Relaxed structures from a DFT study of the aqueous equilibrium [AgCl(H2O)3] + Cl⁻ ⇌ [AgCl2]⁻ + 3 H2O

They can include metastable forms and fragments. Learned potentials proposed many of the starting structures.

A dissolved species (1 Ag and 2 Cl atoms, charge -1, singlet), relaxed in B3LYP-D4 in a continuum of water:
3
pbc="F F F"
Ag 0 -0.001 0
Cl -0.277 1.364 1.923
Cl 0.277 -1.364 -1.923

A dissolved species with 12 outer waters (1 Ag, 2 Cl, 24 H and 12 O atoms, charge -1, singlet), relaxed in B3LYP-D4 in a continuum of water:
39
pbc="F F F"
Ag 0.009 -2.193 0.973
Cl 0.754 -0.52 2.535
Cl -0.978 -3.835 -0.465
O -2.267 0.474 1.47
H -1.38 0.24 1.801
H -2.842 0.449 2.276
O -1.442 1.967 -0.751
H -1.856 1.579 0.05
H -1.713 1.358 -1.474
O -2.207 -0.031 -2.553
H -2.883 0.127 -3.23
H -2.663 -0.532 -1.824
O -3.679 0.142 3.788
H -3.769 0.932 4.342
H -2.952 -0.383 4.204
O 3.874 0.428 -3.065
H 4.72 -0.018 -2.914
H 3.196 -0.146 -2.619
O 3.392 2.486 -1.224
H 2.581 2.118 -0.807
H 3.636 1.813 -1.901
O 1.129 1.267 -0.172
H 0.204 1.55 -0.401
H 1.065 0.871 0.717
O -1.539 -1.326 4.725
H -0.819 -1.133 4.092
H -1.698 -2.278 4.63
O 1.971 -0.919 -1.678
H 1.196 -1.264 -2.181
H 1.619 -0.166 -1.149
O -3.193 -1.355 -0.411
H -2.845 -0.769 0.305
H -2.631 -2.152 -0.38
O 5.375 2.668 0.663
H 4.661 2.569 -0.017
H 5.629 1.76 0.884
O -0.235 -1.942 -2.996
H -0.491 -2.595 -2.314
H -0.93 -1.246 -2.928

A dissolved species with 12 outer waters (1 Ag, 2 Cl, 26 H and 13 O atoms, charge -1, singlet), relaxed in B3LYP-D4 in a continuum of water:
42
pbc="F F F"
Ag -2.267 -0.492 2.536
Cl -1.553 1.651 3.36
Cl -2.858 -2.695 1.811
O 0.869 -0.005 1.598
H 1.784 0.268 1.338
H 0.546 0.653 2.235
O -0.67 0.32 -0.673
H -0.115 0.174 0.131
H -1.083 -0.558 -0.856
O 2.896 -1.312 -1.385
H 3.161 -0.694 -0.661
H 3.723 -1.649 -1.759
O 2.561 2.614 -1.105
H 2.094 1.999 -1.72
H 1.846 3.159 -0.697
O 0.965 -3.197 -0.644
H 0.88 -3.096 0.334
H 1.657 -2.546 -0.903
O -4.65 2.357 2.447
H -4.514 2.479 1.495
H -3.754 2.179 2.789
O 1.274 0.653 -2.602
H 1.883 -0.072 -2.343
H 0.523 0.55 -1.968
O -1.734 2.657 0.257
H -1.466 1.797 -0.151
H -1.754 2.455 1.213
O 0.576 4.125 0.087
H -0.28 3.625 0.123
H 0.375 4.933 -0.409
O -2.838 -3.326 -3.311
H -2.629 -4.272 -3.32
H -2.371 -2.976 -2.515
O -1.549 -2.253 -1.116
H -2.002 -2.454 -0.271
H -0.635 -2.627 -1.007
O 3.282 0.622 0.535
H 3.092 1.437 -0.012
H 4.094 0.803 1.032
O 0.494 -2.715 2.056
H -0.475 -2.829 2.067
H 0.621 -1.74 1.981
